Relaxed structures: I41/a CaWO4(001) on I4/mmm BaO2(001)

1 cell of CaWO4(001) on 2 of BaO2(001), with [010] along [110]; the film is strained by +2.7% and +2.7% in the plane and −2.1% along its normal. The learned potential PET-MAD placed the film on the substrate, for up to three pairs of terminations. DFT then relaxed up to 6 Å on each side of the interface, with the rest of the substrate held and the rest of the film rigid, and the same atoms of each slab alone.

The interface (12 Ba, 7 Ca, 52 O and 7 W atoms), relaxed in r2SCAN+rVV10:
78
Lattice="3.7904 3.7904 0 -3.7904 3.7904 0 0 0 53.76" pbc="T T F"
O -0.004 3.781 7.408
O -0.004 7.572 7.408
Ba -1.901 5.672 8.167
Ba 1.89 5.672 8.167
O -0.006 3.783 8.902
O -0.006 7.573 8.902
O 1.892 1.897 10.805
O 1.892 5.687 10.805
Ba -0.003 3.784 11.547
Ba -0.003 7.574 11.547
O -1.895 1.895 12.284
O 1.895 1.895 12.284
O 0 0 14.201
O 0 3.79 14.201
Ba -1.895 1.895 14.945
Ba 1.895 1.895 14.945
O 0 0 15.691
O 0 3.79 15.691
O -1.895 1.895 17.607
O 1.895 1.895 17.607
Ba 0 0 18.352
Ba 0 3.79 18.352
O -1.895 1.895 19.097
O 1.895 1.895 19.097
O 0 0 21.013
O 0 3.79 21.013
Ba 1.898 1.907 21.767
Ba 1.891 5.674 21.767
O -3.764 3.797 22.493
O -0.028 3.783 22.493
O 1.918 1.996 24.491
O 1.865 5.588 24.47
Ba -3.743 3.805 25.148
Ba -0.054 3.779 25.148
O 1.914 1.998 25.989
O 1.871 5.585 25.966
O -0.438 3.577 27.839
O -3.361 3.92 27.84
Ca 1.889 3.727 28.727
W -1.901 3.736 28.817
O -1.641 5.308 29.697
O 1.624 5.945 29.678
O -0.28 0.333 30.514
O 0.264 3.338 30.512
W -0.006 1.836 31.466
Ca -0.005 5.626 31.469
O 1.461 1.531 32.449
O -1.476 2.143 32.443
O 3.366 3.438 33.261
O 0.41 4.024 33.261
Ca -1.901 3.729 34.239
W 1.888 3.728 34.24
O 1.601 2.247 35.217
O 2.184 5.208 35.215
O -0.293 4.143 36.014
O 0.29 7.102 36.018
Ca -0.006 1.834 36.994
W -0.007 5.623 36.993
O 1.471 5.332 37.972
O -1.487 5.92 37.97
O -0.424 3.438 38.772
O -3.381 4.024 38.772
Ca 1.889 3.729 39.749
W -1.903 3.728 39.75
O -2.189 2.246 40.727
O -1.606 5.208 40.726
O -0.321 0.358 41.553
O 0.315 3.306 41.554
W -0.008 1.833 42.518
Ca -0.006 5.624 42.554
O 1.489 1.546 43.467
O -1.504 2.121 43.469
O 0.309 4.014 44.356
O -0.324 7.235 44.359
Ca -1.905 3.728 45.189
W 1.886 3.725 45.239
O 1.692 2.271 46.214
O 2.079 5.173 46.221

The strained slab of I41/a CaWO4(001) alone (7 Ca, 28 O and 7 W atoms), relaxed in r2SCAN+rVV10:
42
Lattice="3.7904 3.7904 0 -3.7904 3.7904 0 0 0 32" pbc="T T F"
O -0.479 3.543 6.784
O -3.348 3.924 6.785
W -1.913 3.733 7.783
Ca 1.878 3.732 7.818
O -1.638 5.314 8.666
O 1.602 5.94 8.664
O -0.289 0.334 9.522
O 0.257 3.34 9.521
W -0.015 1.837 10.473
Ca -0.016 5.627 10.459
O 1.454 1.53 11.449
O -1.485 2.145 11.447
O 3.358 3.44 12.267
O 0.402 4.025 12.267
Ca -1.909 3.731 13.244
W 1.88 3.73 13.245
O 1.593 2.248 14.223
O 2.176 5.21 14.221
O -0.301 4.144 15.02
O 0.282 7.104 15.023
Ca -0.014 1.836 15.999
W -0.015 5.625 15.999
O 1.463 5.333 16.978
O -1.495 5.921 16.975
O -0.432 3.44 17.777
O -3.389 4.025 17.777
W -1.911 3.73 18.756
Ca 1.881 3.731 18.754
O -2.197 2.248 19.733
O -1.614 5.21 19.731
O -0.329 0.36 20.558
O 0.307 3.308 20.559
W -0.016 1.834 21.523
Ca -0.014 5.625 21.559
O 1.481 1.548 22.472
O -1.512 2.123 22.474
O 0.301 4.015 23.361
O -0.332 7.236 23.365
Ca -1.913 3.73 24.195
W 1.878 3.727 24.244
O 1.684 2.273 25.219
O 2.071 5.174 25.227
